Relaxed structures from a DFT study of an O dangling bond (backed by two Al) near the interface of amorphous Al2O3 on monolayer WSe2

They can include metastable forms and reference structures, such as a clean host or a free molecule. Learned potentials proposed many of the starting structures, and made any amorphous part.

A periodic cell (Al64H7O100Se32W16, charge -1), relaxed in r2SCAN+rVV10:
219
Lattice="13.1978 0 0 0 11.4296 0 0 0 19.3007" pbc="T T T"
Se 0.601 0.776 1.628
Se 3.892 0.786 1.595
Se 7.201 0.796 1.613
Se 10.491 0.8 1.636
Se 2.233 3.636 1.603
Se 5.547 3.633 1.612
Se 0.571 6.494 1.611
Se 3.891 6.476 1.573
Se 7.202 6.488 1.598
Se 2.231 9.353 1.582
Se 5.544 9.359 1.571
Se 8.846 9.365 1.601
Se 12.129 9.366 1.61
Se 8.832 3.659 1.652
Se 12.118 3.68 1.677
Se 10.482 6.525 1.659
W 3.895 8.386 3.226
W 0.6 2.695 3.292
W 3.886 2.689 3.273
W 7.188 2.691 3.299
W 10.478 2.702 3.313
W 2.242 5.544 3.26
W 5.541 5.548 3.264
W 8.832 5.561 3.308
W 12.134 5.573 3.317
W 0.587 8.402 3.263
W 7.184 8.403 3.251
W 10.484 8.426 3.295
W 2.255 11.255 3.265
W 5.54 11.257 3.26
W 8.834 11.257 3.286
W 12.15 11.262 3.286
Se 0.616 0.783 4.931
Se 3.898 0.779 4.937
Se 10.49 0.777 4.949
Se 5.527 3.65 4.947
Se 0.607 6.503 4.945
Se 3.89 6.499 4.918
Se 7.169 6.52 4.947
Se 2.264 9.33 4.904
Se 5.521 9.34 4.906
Se 8.805 9.345 4.939
Se 7.177 0.773 4.95
Se 2.248 3.652 4.95
Se 8.825 3.652 4.982
Se 12.146 3.651 4.974
Se 10.482 6.53 4.974
Se 12.15 9.363 4.95
H 1.53 8.209 7.155
H 1.776 11.257 7.185
H 9.49 6.456 7.62
O 12.387 0.631 7.687
O 6.893 9.646 7.715
O 9.781 10.248 7.735
O 1.549 10.581 7.837
O 1.453 2.212 7.912
O 9.484 5.545 7.927
Al 10.663 0.378 7.995
O 1.417 7.715 7.98
O 9.153 1.127 8.063
O 6.872 6.039 8.107
O 4.294 7.572 8.102
O 7.02 3.398 8.196
O 11.789 3.359 8.303
O 12.087 6.117 8.253
O 12.211 9.031 8.344
Al 8.029 10.846 8.294
O 4.315 1.947 8.391
Al 13.016 2.21 8.444
Al 5.479 9.004 8.437
O 6.791 0.752 8.508
O 4.362 4.78 8.525
Al 13.059 10.623 8.624
Al 5.357 3.353 8.658
Al 10.994 4.84 8.713
Al 7.977 4.886 8.715
Al 12.953 7.462 8.7
O 4.305 10.359 8.662
Al 8.072 2.16 8.918
Al 5.416 6.36 8.873
Al 5.154 0.462 9.006
Al 2.813 7.386 9.031
Al 10.615 9.451 9.042
Al 2.657 2.037 9.088
O 9.29 3.586 9.261
Al 2.53 10.325 9.393
O 11.391 11.05 9.644
O 6.03 8.01 9.793
O 2.327 5.913 9.853
O 9.802 8.2 9.859
O 2.729 0.527 10.054
O 0.78 10.114 10.051
O 8.409 10.506 10.071
O 13.166 1.754 10.22
Al 3.612 4.672 10.191
O 2.946 8.709 10.222
O 2.492 3.234 10.424
O 5.349 3.399 10.496
O 0.14 7.439 10.46
O 10.65 5.427 10.559
O 4.967 5.933 10.634
O 7.86 1.85 10.66
O 7.701 4.928 10.651
O 5.141 0.683 10.751
Al 9.3 4.163 10.926
Al 11.967 0.723 11.137
Al 1.013 5.987 11.111
Al 8.512 8.961 11.073
Al 10.652 7.222 11.242
O 0.052 4.463 11.257
Al 8.592 0.299 11.408
Al 13.196 9.202 11.371
Al 6.235 1.869 11.498
Al 0.914 2.811 11.494
Al 6.096 4.759 11.546
Al 5.786 7.671 11.475
Al 3.556 0.644 11.681
O 10.261 0.925 11.664
O 11.469 8.829 11.696
O 9.037 7.434 11.932
Al 3.031 8.703 12.003
O 6.889 8.972 12.007
O 10.37 3.468 12.142
Al 11.683 4.707 12.145
O 12.632 10.824 12.24
O 3.635 10.386 12.412
O 7.102 0.471 12.519
O 2.014 6.193 12.486
O 1.338 8.87 12.539
O 9.082 10.082 12.462
O 1.867 1.007 12.552
O 12.544 1.846 12.638
O 6.621 3.32 12.648
O 6.484 6.351 12.618
O 11.62 6.448 12.618
O 4.407 7.79 12.613
O 4.279 1.922 12.821
O 4.511 4.777 13.016
Al 10.838 9.987 13.05
O 1.781 3.461 13.062
Al 10.584 1.904 13.236
Al 8.137 6.766 13.212
Al 0.317 0.504 13.466
O 8.808 5.239 13.573
Al 7.404 9.685 13.581
Al 2.643 5.108 13.716
O 8.729 2.235 13.825
O 12.185 4.273 13.808
Al 5.018 6.46 13.778
Al 2.725 1.974 13.901
Al 5.187 3.222 13.91
Al 7.944 3.812 13.913
O 10.81 0.066 14.05
Al 7.501 1.027 14.122
Al 3.961 10.409 14.144
Al 11.801 7.042 14.259
O 7.905 8.101 14.349
Al 1.193 8.973 14.275
Al 0.466 3.565 14.36
O 10.977 8.669 14.351
O 5.586 9.989 14.632
O 0.501 10.55 14.7
O 3.579 6.208 14.826
O 2.893 9.117 14.835
O 7.942 10.91 14.782
O 3.325 0.478 14.877
O 6.119 1.784 14.923
O 0.932 1.874 14.854
O 6.507 4.263 14.894
O 0.217 7.641 14.911
O 11.001 2.31 14.98
O 3.648 3.23 14.959
O 1.397 4.921 15.026
Al 11.205 4.061 15.334
O 5.874 6.957 15.421
O 11.147 5.948 15.499
Al 10.649 0.641 15.737
O 9.489 4.154 16.064
Al 7.584 7.642 16.075
Al 10.576 8.929 16.093
O 12.809 3.616 16.244
Al 4.432 6.449 16.328
Al 5.779 10.156 16.407
O 12.252 0.517 16.548
O 9.007 1.197 16.482
O 9.426 7.694 16.516
O 9.937 10.457 16.513
Al 0.207 10.573 16.527
Al 8.252 10.917 16.539
Al 3.224 0.542 16.647
Al 0.278 1.856 16.644
Al 6.641 4.692 16.581
Al 6.095 1.771 16.696
Al 3.638 3.511 16.718
Al 0.896 4.827 16.705
Al 9.68 5.922 16.685
Al 0.195 7.804 16.736
Al 3.048 8.976 16.651
O 7.198 9.224 16.822
O 7.778 5.98 16.885
O 12.165 9.07 16.862
O 4.864 4.82 17.011
O 1.357 9.167 16.985
O 4.077 10.407 16.97
O 6.611 0.16 17.089
O 1.517 0.51 17.075
Al 9.003 2.808 17.112
O 4.344 1.894 17.164
O 7.173 3.096 17.286
O 3.796 7.634 17.346
O 2.048 3.666 17.361
O 0.405 6.285 17.467
O 10.52 5.506 18.185
O 10.27 2.853 18.329
H 11.419 5.849 18.254
O 12.833 2.177 18.4
H 11.831 2.378 18.39
H 10.46 3.819 18.459
H 0.063 2.876 18.913

A periodic cell (Al64H7O100Se32W16, charge +2, net moment 1 μB), relaxed in r2SCAN+rVV10:
219
Lattice="13.1978 0 0 0 11.4296 0 0 0 19.3007" pbc="T T T"
Se 3.781 6.55 1.548
Se 5.42 9.442 1.546
Se 0.488 0.845 1.619
Se 3.785 0.864 1.571
Se 7.09 0.877 1.6
Se 10.376 0.881 1.615
Se 2.12 3.712 1.604
Se 5.423 3.712 1.595
Se 8.725 3.72 1.617
Se 0.457 6.563 1.585
Se 7.088 6.567 1.587
Se 10.354 6.601 1.638
Se 2.12 9.431 1.582
Se 8.731 9.433 1.588
Se 12.026 9.45 1.578
Se 12.017 3.751 1.652
W 2.133 5.644 3.247
W 3.792 8.445 3.213
W 0.456 8.457 3.246
W 7.041 8.493 3.233
W 5.431 11.335 3.247
W 3.774 2.748 3.266
W 0.479 2.754 3.284
W 7.064 2.786 3.279
W 10.383 2.789 3.295
W 5.433 5.628 3.254
W 8.716 5.601 3.291
W 12.004 5.651 3.294
W 10.41 8.519 3.277
W 8.725 11.319 3.268
W 12.018 11.338 3.273
W 2.158 11.354 3.257
Se 0.497 0.85 4.924
Se 3.793 0.855 4.943
Se 7.072 0.859 4.927
Se 10.373 0.861 4.937
Se 2.133 3.731 4.933
Se 5.412 3.727 4.94
Se 0.483 6.572 4.934
Se 3.779 6.574 4.918
Se 7.063 6.596 4.929
Se 2.15 9.405 4.872
Se 5.402 9.425 4.902
Se 8.698 9.412 4.914
Se 12.047 9.445 4.947
Se 8.713 3.714 4.973
Se 12.035 3.736 4.967
Se 10.362 6.605 4.95
H 1.747 11.267 7.238
H 1.472 8.383 7.295
H 9.549 6.346 7.59
O 12.361 0.603 7.67
O 6.884 9.599 7.732
O 9.777 10.265 7.734
O 1.515 10.524 7.813
O 1.452 2.149 7.869
O 9.501 5.461 7.96
O 1.399 7.682 7.96
Al 10.658 0.4 8.093
O 6.866 5.989 8.053
O 4.288 7.496 8.085
O 6.579 0.312 8.212
O 9.099 1.105 8.22
O 7.132 3.31 8.321
O 11.722 3.269 8.305
O 12.095 6.031 8.283
O 12.209 8.987 8.309
O 4.343 1.907 8.382
Al 13.016 2.178 8.441
Al 8.098 10.826 8.362
O 4.416 4.698 8.504
Al 5.403 8.927 8.472
O 4.219 10.245 8.616
Al 13.038 10.59 8.62
Al 5.427 3.281 8.711
Al 12.936 7.406 8.711
Al 10.99 4.776 8.833
Al 7.984 4.928 8.806
Al 5.414 6.283 8.863
Al 5.014 0.358 9
Al 2.796 7.325 9.012
Al 10.63 9.419 9.022
Al 2.659 2.003 9.059
Al 8.365 2.348 9.152
Al 2.484 10.244 9.402
O 9.397 3.703 9.544
O 11.397 11.017 9.644
O 2.311 5.841 9.795
O 6.041 7.959 9.777
O 9.844 8.183 9.873
O 2.767 0.466 9.997
O 0.766 10.075 10.042
O 8.419 10.454 10.092
O 13.194 1.719 10.202
Al 3.614 4.614 10.154
O 2.923 8.627 10.226
O 2.498 3.181 10.393
O 5.325 3.351 10.521
O 0.121 7.41 10.471
O 7.743 1.673 10.608
O 7.639 4.996 10.639
O 10.716 5.505 10.643
O 4.936 5.896 10.62
O 5.149 0.573 10.725
Al 1.045 5.974 11.099
Al 8.58 8.929 11.107
Al 11.995 0.72 11.157
Al 9.29 4.46 11.249
O 0.114 4.444 11.259
Al 10.765 7.248 11.288
Al 8.595 0.245 11.45
Al 0.017 9.202 11.403
Al 0.949 2.775 11.5
Al 5.807 7.647 11.474
O 10.272 0.923 11.645
Al 6.165 1.781 11.55
Al 6.049 4.727 11.572
Al 3.562 0.563 11.666
O 11.497 8.854 11.73
O 9.135 7.429 11.967
Al 3.015 8.579 12.02
O 6.948 8.911 12.007
O 10.49 3.468 12.156
Al 11.783 4.709 12.181
O 12.684 10.832 12.244
O 2.11 6.228 12.434
O 3.625 10.311 12.393
O 1.918 1.002 12.527
O 9.115 10.071 12.481
O 7.103 0.411 12.561
O 12.609 1.844 12.627
O 6.65 3.265 12.628
O 6.499 6.334 12.614
O 4.454 7.771 12.63
O 1.336 8.838 12.563
O 11.724 6.461 12.667
O 4.371 1.857 12.779
O 1.858 3.459 13.049
O 4.574 4.75 13.017
O 8.797 5.089 13.112
Al 10.866 9.986 13.087
Al 10.632 1.918 13.225
Al 8.153 6.732 13.158
Al 0.367 0.498 13.472
Al 7.414 9.642 13.6
Al 2.702 5.12 13.686
O 8.784 2.189 13.785
O 12.281 4.278 13.834
Al 5.077 6.456 13.8
Al 2.8 1.95 13.879
Al 5.254 3.198 13.912
Al 7.985 3.746 13.852
O 10.856 0.077 14.05
Al 7.56 0.985 14.143
Al 4.001 10.354 14.118
Al 11.87 7.062 14.299
Al 1.229 8.972 14.299
Al 0.556 3.559 14.363
O 7.954 8.022 14.35
O 11.034 8.682 14.391
O 5.636 9.945 14.612
O 0.547 10.551 14.716
O 3.386 0.443 14.848
O 0.999 1.864 14.843
O 6.622 4.302 14.85
O 3.635 6.194 14.82
O 2.933 9.086 14.846
O 7.988 10.859 14.797
O 6.195 1.801 14.927
O 3.723 3.185 14.947
O 11.053 2.316 14.984
O 1.478 4.922 15.019
O 0.275 7.64 14.962
Al 11.284 4.059 15.332
O 11.184 5.947 15.502
O 5.922 6.936 15.455
Al 10.702 0.648 15.738
O 9.518 4.18 15.984
Al 7.636 7.631 16.096
Al 10.632 8.942 16.133
O 12.885 3.617 16.253
Al 4.464 6.429 16.338
O 9.035 1.204 16.436
Al 5.832 10.146 16.391
O 9.48 7.703 16.548
Al 0.26 10.575 16.545
Al 8.304 10.909 16.547
Al 3.28 0.521 16.621
O 12.304 0.524 16.564
Al 0.336 1.852 16.633
Al 6.697 4.704 16.552
O 9.995 10.474 16.551
Al 6.148 1.766 16.701
Al 3.695 3.489 16.705
Al 0.973 4.84 16.698
Al 9.739 5.932 16.7
Al 3.097 8.957 16.659
Al 0.253 7.811 16.78
O 7.243 9.212 16.832
O 7.845 5.974 16.905
O 12.22 9.075 16.909
Al 9.037 2.824 17.045
O 4.924 4.795 16.989
O 1.413 9.176 17.023
O 4.134 10.387 16.962
O 6.661 0.151 17.089
O 1.576 0.517 17.078
O 4.394 1.872 17.162
O 7.219 3.106 17.268
O 2.121 3.686 17.374
O 3.81 7.598 17.368
O 0.441 6.273 17.494
O 10.601 5.513 18.2
H 11.531 5.786 18.172
O 10.273 2.882 18.3
O 12.879 2.219 18.408
H 11.881 2.411 18.361
H 10.474 3.847 18.425
H 0.097 2.996 18.806

A periodic cell (Al64H7O100Se32W16, charge +3), relaxed in r2SCAN+rVV10:
219
Lattice="13.1978 0 0 0 11.4296 0 0 0 19.3007" pbc="T T T"
Se 3.822 0.813 1.628
Se 2.159 3.66 1.64
Se 0.492 6.512 1.626
Se 3.815 6.498 1.611
Se 7.121 6.515 1.638
Se 2.159 9.377 1.62
Se 5.463 9.391 1.603
Se 8.755 9.38 1.649
Se 12.051 9.387 1.618
Se 0.519 0.804 1.655
Se 7.118 0.821 1.662
Se 10.404 0.827 1.654
Se 5.464 3.662 1.666
Se 8.754 3.672 1.675
Se 12.04 3.69 1.699
Se 10.386 6.537 1.693
W 0.518 2.72 3.325
W 3.797 2.702 3.32
W 7.115 2.724 3.345
W 10.399 2.723 3.342
W 2.153 5.575 3.293
W 5.477 5.588 3.314
W 12.053 5.592 3.339
W 0.492 8.415 3.285
W 3.83 8.404 3.261
W 7.073 8.426 3.299
W 10.431 8.457 3.327
W 2.182 11.293 3.295
W 5.457 11.279 3.31
W 8.762 11.276 3.323
W 12.057 11.279 3.305
W 8.738 5.557 3.352
Se 2.181 9.357 4.915
Se 0.525 0.803 4.953
Se 3.812 0.802 4.99
Se 7.104 0.797 4.99
Se 10.418 0.801 4.975
Se 2.162 3.68 4.991
Se 5.446 3.676 4.988
Se 8.754 3.663 5.033
Se 12.065 3.677 5.006
Se 0.517 6.528 4.977
Se 3.803 6.525 4.958
Se 7.098 6.538 5.005
Se 10.406 6.546 4.999
Se 5.441 9.37 4.963
Se 8.732 9.361 4.968
Se 12.079 9.391 4.984
H 1.755 11.328 7.268
H 1.456 8.478 7.352
O 6.891 9.62 7.649
O 12.371 0.623 7.671
H 9.502 6.47 7.731
O 9.771 10.271 7.718
O 1.54 10.548 7.802
O 1.454 2.153 7.856
O 9.476 5.532 7.941
O 1.397 7.709 7.94
O 6.87 6.029 8.039
Al 10.665 0.384 8.087
O 9.192 1.195 8.066
O 4.295 7.554 8.057
O 7.061 3.395 8.216
O 12.064 6.071 8.237
O 4.328 1.929 8.347
O 11.781 3.359 8.271
O 12.21 9.005 8.291
Al 8.022 10.829 8.305
Al 13.023 2.192 8.441
Al 5.468 8.981 8.425
O 6.797 0.716 8.451
O 4.39 4.756 8.474
O 4.306 10.339 8.615
Al 13.05 10.6 8.627
Al 5.382 3.325 8.67
Al 12.938 7.428 8.701
Al 10.947 4.813 8.804
Al 7.975 4.9 8.771
Al 5.41 6.337 8.852
Al 5.158 0.443 8.979
Al 8.145 2.205 8.985
Al 2.807 7.368 8.995
Al 10.616 9.427 9.008
Al 2.667 2.014 9.054
O 9.314 3.644 9.419
Al 2.534 10.298 9.391
O 11.405 11.017 9.635
O 2.3 5.886 9.776
O 6.05 7.979 9.753
O 9.839 8.175 9.843
O 2.729 0.506 10.016
O 0.785 10.076 10.03
Al 3.598 4.656 10.137
O 8.427 10.479 10.055
O 13.172 1.74 10.193
O 2.957 8.679 10.196
O 2.482 3.216 10.369
O 5.312 3.388 10.484
O 0.106 7.41 10.456
O 7.629 4.988 10.608
O 10.676 5.47 10.6
O 4.929 5.929 10.599
O 5.14 0.637 10.717
O 7.819 1.779 10.656
Al 11.994 0.717 11.149
Al 9.259 4.346 11.14
Al 1.032 5.975 11.086
Al 8.558 8.944 11.075
O 0.087 4.446 11.241
Al 10.729 7.237 11.262
Al 8.595 0.27 11.418
Al 0.015 9.2 11.383
Al 6.201 1.81 11.523
Al 0.947 2.791 11.486
Al 6.037 4.747 11.546
Al 5.8 7.665 11.452
O 10.28 0.899 11.647
Al 3.562 0.608 11.657
O 11.49 8.842 11.713
O 9.104 7.438 11.933
Al 3.036 8.654 11.989
O 6.93 8.937 11.985
O 10.47 3.431 12.107
Al 11.744 4.697 12.149
O 12.678 10.826 12.23
O 2.08 6.192 12.427
O 3.634 10.354 12.385
O 7.1 0.428 12.531
O 1.899 1.012 12.524
O 1.349 8.841 12.536
O 9.103 10.075 12.46
O 12.588 1.838 12.629
O 6.625 3.281 12.611
O 6.486 6.343 12.591
O 11.681 6.442 12.644
O 4.436 7.788 12.604
O 4.334 1.889 12.787
O 1.833 3.459 13.041
O 4.556 4.765 13.002
O 8.799 5.079 13.111
Al 8.151 6.717 13.134
Al 10.853 9.984 13.064
Al 10.621 1.898 13.207
Al 0.362 0.494 13.458
Al 7.426 9.641 13.578
Al 2.685 5.113 13.682
O 8.772 2.194 13.789
Al 7.957 3.749 13.821
O 12.236 4.257 13.816
Al 5.053 6.47 13.776
Al 2.779 1.958 13.876
Al 5.224 3.208 13.893
O 10.85 0.073 14.046
Al 7.534 0.988 14.121
Al 3.997 10.377 14.113
Al 0.529 3.554 14.34
Al 11.849 7.062 14.273
O 7.949 8.018 14.327
Al 1.228 8.967 14.274
O 11.017 8.68 14.37
O 5.628 9.96 14.605
O 0.538 10.547 14.701
O 3.369 0.457 14.849
O 0.977 1.869 14.843
O 6.607 4.297 14.84
O 3.613 6.201 14.809
O 2.928 9.1 14.831
O 7.984 10.871 14.779
O 6.173 1.802 14.911
O 3.694 3.209 14.941
O 0.261 7.641 14.935
O 11.018 2.32 14.973
O 1.439 4.921 15.007
Al 11.262 4.071 15.336
O 5.908 6.94 15.435
O 11.175 5.952 15.495
Al 10.684 0.631 15.739
O 9.536 4.176 16.038
Al 7.622 7.633 16.071
Al 10.619 8.938 16.112
O 12.851 3.612 16.255
Al 4.452 6.437 16.322
Al 5.82 10.151 16.38
O 9.041 1.206 16.461
Al 6.682 4.707 16.537
O 9.466 7.705 16.538
O 9.979 10.468 16.537
Al 0.248 10.572 16.525
Al 8.289 10.911 16.532
Al 3.266 0.526 16.617
O 12.29 0.527 16.558
Al 0.326 1.849 16.625
Al 3.087 8.961 16.642
Al 6.128 1.771 16.682
Al 3.675 3.501 16.698
Al 0.943 4.842 16.686
Al 9.73 5.94 16.709
Al 0.238 7.81 16.753
O 7.234 9.216 16.815
O 7.832 5.975 16.894
O 12.207 9.076 16.889
O 4.908 4.804 16.984
O 1.401 9.173 17.01
O 4.121 10.393 16.961
O 6.649 0.159 17.078
O 1.561 0.518 17.077
Al 9.019 2.823 17.077
O 4.376 1.883 17.157
O 7.199 3.108 17.266
O 2.096 3.697 17.374
O 3.802 7.605 17.359
O 0.415 6.277 17.487
O 10.597 5.552 18.224
H 11.529 5.812 18.17
O 12.884 2.221 18.424
H 11.891 2.413 18.382
O 10.225 2.895 18.37
H 10.441 3.859 18.467
H 0.109 3.017 18.772

A periodic cell (Al64H7O100Se32W16, net moment 1 μB), relaxed in r2SCAN+rVV10:
219
Lattice="13.1978 0 0 0 11.4296 0 0 0 19.3007" pbc="T T T"
Se 0.551 0.86 1.633
Se 3.843 0.874 1.599
Se 7.149 0.886 1.62
Se 10.437 0.887 1.636
Se 2.182 3.723 1.614
Se 5.491 3.723 1.619
Se 8.78 3.741 1.649
Se 0.518 6.579 1.606
Se 3.84 6.561 1.575
Se 7.149 6.579 1.607
Se 2.181 9.441 1.593
Se 8.791 9.449 1.608
Se 5.488 9.451 1.572
Se 12.08 9.454 1.601
Se 12.072 3.763 1.67
Se 10.421 6.613 1.66
W 3.848 8.466 3.232
W 0.545 2.777 3.297
W 3.834 2.768 3.283
W 7.131 2.786 3.305
W 10.433 2.793 3.313
W 2.187 5.64 3.265
W 5.492 5.639 3.274
W 8.777 5.633 3.314
W 12.078 5.658 3.314
W 0.526 8.481 3.264
W 7.117 8.497 3.258
W 10.449 8.523 3.298
W 5.491 11.345 3.269
W 8.783 11.338 3.291
W 12.092 11.345 3.287
W 2.207 11.351 3.274
Se 0.558 0.867 4.939
Se 3.835 6.585 4.93
Se 2.21 9.416 4.901
Se 5.467 9.432 4.921
Se 8.756 9.428 4.943
Se 3.848 0.865 4.953
Se 7.129 0.864 4.957
Se 10.441 0.866 4.95
Se 2.193 3.74 4.956
Se 5.474 3.739 4.958
Se 8.776 3.732 4.991
Se 12.093 3.742 4.98
Se 0.547 6.587 4.951
Se 7.121 6.609 4.958
Se 10.429 6.617 4.974
Se 12.103 9.453 4.961
H 1.53 8.328 7.232
H 1.765 11.328 7.26
O 12.379 0.619 7.69
H 9.496 6.466 7.672
O 6.899 9.626 7.691
O 9.791 10.233 7.739
O 1.551 10.581 7.838
O 1.461 2.166 7.901
O 9.496 5.537 7.923
Al 10.664 0.364 8.042
O 1.431 7.72 7.979
O 9.152 1.113 8.051
O 6.88 6.018 8.087
O 4.308 7.562 8.101
O 7.024 3.38 8.187
O 12.101 6.116 8.228
O 11.809 3.36 8.281
O 12.223 9.023 8.339
Al 8.03 10.825 8.297
O 4.32 1.936 8.388
Al 13.022 2.197 8.446
Al 5.489 8.993 8.445
O 6.792 0.729 8.501
O 4.37 4.77 8.521
Al 13.061 10.616 8.638
Al 5.362 3.342 8.665
Al 11.014 4.839 8.71
Al 7.986 4.868 8.711
Al 12.966 7.455 8.705
O 4.312 10.346 8.662
Al 8.074 2.142 8.916
Al 5.432 6.347 8.872
Al 5.155 0.452 9.011
Al 2.826 7.377 9.034
Al 10.623 9.428 9.044
Al 2.663 2.025 9.09
O 9.297 3.566 9.252
Al 2.535 10.313 9.405
O 11.394 11.034 9.654
O 2.328 5.904 9.843
O 6.055 7.995 9.79
O 9.807 8.177 9.856
O 2.736 0.516 10.055
O 0.786 10.098 10.057
O 8.413 10.49 10.069
O 13.169 1.742 10.217
Al 3.616 4.665 10.189
O 2.958 8.698 10.227
O 2.492 3.226 10.416
O 5.354 3.39 10.497
O 10.663 5.414 10.549
O 0.14 7.423 10.464
O 7.71 4.914 10.642
O 4.975 5.925 10.63
O 7.862 1.833 10.656
O 5.146 0.672 10.753
Al 9.312 4.148 10.916
Al 1.02 5.974 11.112
Al 8.518 8.947 11.079
Al 11.973 0.716 11.151
Al 10.66 7.21 11.246
O 0.059 4.45 11.259
Al 8.597 0.284 11.412
Al 0.002 9.189 11.381
Al 6.241 1.857 11.502
Al 0.92 2.798 11.501
Al 6.104 4.75 11.546
Al 5.797 7.662 11.477
Al 3.563 0.633 11.687
O 10.265 0.92 11.665
O 11.471 8.82 11.694
O 9.044 7.421 11.935
Al 3.037 8.685 12.011
O 6.896 8.964 12.01
O 10.372 3.463 12.145
Al 11.691 4.696 12.15
O 12.637 10.814 12.247
O 3.638 10.374 12.414
O 7.108 0.462 12.522
O 2.031 6.184 12.479
O 1.343 8.857 12.544
O 9.089 10.074 12.462
O 1.871 1.002 12.551
O 12.552 1.839 12.636
O 6.63 3.311 12.646
O 6.497 6.339 12.617
O 11.623 6.436 12.622
O 4.419 7.778 12.615
O 4.287 1.913 12.822
O 4.521 4.768 13.017
O 1.789 3.454 13.064
Al 10.843 9.978 13.054
Al 10.584 1.897 13.243
Al 8.147 6.758 13.221
Al 0.324 0.497 13.472
O 8.819 5.234 13.597
Al 7.407 9.677 13.587
Al 2.656 5.102 13.716
O 8.735 2.228 13.834
O 12.192 4.264 13.813
Al 5.031 6.449 13.781
Al 2.733 1.968 13.902
Al 5.193 3.214 13.912
Al 7.947 3.805 13.907
O 10.814 0.06 14.053
Al 7.504 1.02 14.124
Al 3.966 10.4 14.147
Al 11.808 7.031 14.264
Al 1.199 8.965 14.28
Al 0.476 3.56 14.362
O 7.912 8.095 14.355
O 10.986 8.66 14.354
O 5.592 9.982 14.636
O 0.507 10.543 14.707
O 3.591 6.201 14.829
O 2.899 9.108 14.839
O 7.947 10.905 14.787
O 3.327 0.47 14.878
O 6.123 1.776 14.925
O 0.933 1.866 14.855
O 6.515 4.253 14.895
O 0.225 7.632 14.918
O 11.01 2.302 14.987
O 3.654 3.223 14.962
O 1.407 4.917 15.027
Al 11.214 4.055 15.34
O 5.888 6.943 15.428
O 11.163 5.942 15.515
Al 10.653 0.632 15.741
O 9.515 4.149 16.093
Al 7.594 7.634 16.082
Al 10.583 8.92 16.095
O 12.821 3.612 16.252
Al 4.441 6.443 16.331
Al 5.785 10.152 16.41
O 9.021 1.191 16.502
O 9.433 7.687 16.525
O 9.942 10.448 16.516
Al 0.212 10.563 16.532
Al 8.258 10.911 16.543
Al 3.227 0.538 16.647
O 12.254 0.506 16.562
Al 0.273 1.846 16.64
Al 6.649 4.689 16.579
Al 6.099 1.766 16.697
Al 3.646 3.509 16.721
Al 0.91 4.828 16.706
Al 9.694 5.917 16.701
Al 0.2 7.796 16.74
Al 3.055 8.969 16.653
O 7.202 9.217 16.831
O 7.79 5.972 16.901
O 12.171 9.062 16.871
O 4.874 4.815 17.018
O 1.364 9.16 16.997
O 4.082 10.403 16.976
O 6.617 0.156 17.097
O 1.519 0.511 17.084
Al 9.006 2.804 17.125
O 4.348 1.889 17.17
O 7.177 3.091 17.292
O 2.065 3.683 17.381
O 3.805 7.628 17.354
O 0.408 6.279 17.482
O 10.539 5.528 18.217
H 11.457 5.831 18.227
O 12.823 2.196 18.408
H 11.821 2.398 18.391
O 10.249 2.869 18.374
H 10.444 3.838 18.478
H 0.053 2.937 18.858
